Relaxed structures: In0.3125Ga0.6875As0.0625Sb0.9375/In0.25Al0.625Ga0.125As0.3125Sb0.6875 on GaSb(001)

Each layer is strained to the substrate's lattice, and an alloy is one quasirandom cell.

Bulk In0.25Al0.625Ga0.125As0.3125Sb0.6875, strained in its (001) plane (10 Al, 5 As, 2 Ga, 4 In and 11 Sb atoms), relaxed in r2SCAN+rVV10:
32
Lattice="8.6394 0 0 0 8.6394 0 0 0 12.1554" pbc="T T T"
Ga 4.324 0.003 0.589
Al 4.414 4.311 0.629
In 0.025 8.554 0.648
In 8.545 4.389 0.708
Sb 6.389 0.072 2.199
As 6.349 4.238 2.165
Sb 2.273 4.338 2.24
Sb 2.275 8.627 2.26
Ga 6.419 2.265 3.68
In 6.412 6.369 3.704
Al 2.198 2.164 3.784
Al 2.219 6.483 3.809
Sb 8.589 2.241 5.226
Sb 0.044 6.409 5.317
Sb 4.355 2.156 5.356
Sb 4.272 6.503 5.445
Al 4.318 4.321 6.887
Al 8.638 4.3 6.906
Al 4.434 0.009 6.972
In 8.532 0.027 6.969
Sb 2.186 4.326 8.441
Sb 6.451 4.332 8.437
Sb 2.265 8.635 8.508
As 6.361 8.62 8.52
Al 6.33 2.069 9.873
Al 6.431 6.561 9.949
Al 2.321 2.185 9.977
Al 2.203 6.459 10.045
Sb 8.624 2.16 11.21
As 8.609 6.468 11.221
As 4.353 2.167 11.404
As 4.355 6.469 11.408

A superlattice of the two layers (13 Al, 7 As, 19 Ga, 16 In and 41 Sb atoms), relaxed in r2SCAN:
96
Lattice="8.6394 0 0 0 8.6394 0 0 0 37.1858" pbc="T T T"
Ga 0.013 0.01 0.656
Ga 4.271 0.031 0.814
In 0.034 4.318 0.753
Ga 4.26 4.306 0.863
Sb 6.515 0.009 2.175
Sb 6.406 4.316 2.325
Sb 2.089 8.595 2.327
Sb 2.205 4.389 2.472
In 6.511 2.111 3.965
Ga 2.125 6.52 3.997
In 6.496 6.534 3.954
In 2.118 2.137 4.06
Sb 4.244 6.576 5.556
Sb 4.35 2.075 5.666
Sb 0.054 6.473 5.652
Sb 8.597 2.192 5.776
In 4.413 4.354 7.238
Ga 0.003 8.623 7.18
Ga 4.317 8.615 7.176
Ga 8.557 4.361 7.277
Sb 2.17 8.637 8.68
Sb 6.475 8.618 8.675
Sb 2.081 4.328 8.776
As 6.575 4.338 8.771
Ga 6.505 2.225 10.145
Ga 6.505 6.41 10.147
Ga 2.159 2.133 10.214
Ga 2.162 6.511 10.221
Sb 0.009 2.082 11.706
Sb 4.332 2.177 11.694
Sb 4.349 6.466 11.672
Sb 8.634 6.558 11.683
Ga 4.317 4.338 13.208
Ga 4.332 8.625 13.188
In 0.03 4.335 13.322
Ga 0.006 8.622 13.286
Sb 6.452 8.635 14.728
Sb 6.354 4.316 14.818
Sb 2.209 8.545 14.782
Sb 2.314 4.423 14.88
In 2.252 2.146 16.431
In 6.388 2.125 16.486
Ga 2.261 6.498 16.481
In 6.415 6.505 16.489
Sb 0.018 2.188 18.028
Sb 0.104 6.443 17.979
Sb 4.253 6.487 18.236
Sb 4.297 2.149 18.293
In 0.055 8.628 19.662
Al 4.381 4.317 19.806
In 8.611 4.318 19.784
Ga 4.288 8.633 19.767
As 6.393 4.232 21.228
Sb 6.43 0.067 21.252
Sb 2.228 0.002 21.386
Sb 2.26 4.32 21.405
Ga 6.429 2.256 22.736
In 6.457 6.368 22.758
Al 2.193 2.15 22.92
Al 2.188 6.493 22.911
Sb 8.574 2.237 24.308
Sb 4.377 2.147 24.423
Sb 0.039 6.404 24.418
Sb 4.291 6.504 24.471
Al 4.326 4.328 25.917
In 8.524 0.03 26.032
Al 8.635 4.29 25.969
Al 4.441 8.635 26.012
Sb 2.192 4.323 27.463
Sb 6.448 4.332 27.467
Sb 2.267 8.629 27.533
As 6.354 8.615 27.555
Al 6.328 2.068 28.875
Al 2.32 2.182 28.983
Al 6.431 6.556 28.956
Al 2.195 6.452 29.055
Sb 8.617 2.146 30.203
As 8.597 6.472 30.218
As 4.356 2.176 30.38
As 4.357 6.457 30.385
Ga 4.326 0.002 31.669
Al 4.422 4.308 31.755
In 8.512 4.384 31.83
In 0.01 8.548 31.807
Sb 6.342 0.076 33.309
As 6.335 4.236 33.314
Sb 2.257 4.34 33.305
Sb 2.31 8.623 33.336
Al 2.196 2.171 34.814
Ga 6.381 2.246 34.812
In 6.355 6.389 34.823
Al 2.244 6.474 34.855
Sb 8.616 2.111 36.247
Sb 0.06 6.541 36.298
Sb 4.277 2.195 36.455
Sb 4.218 6.462 36.572
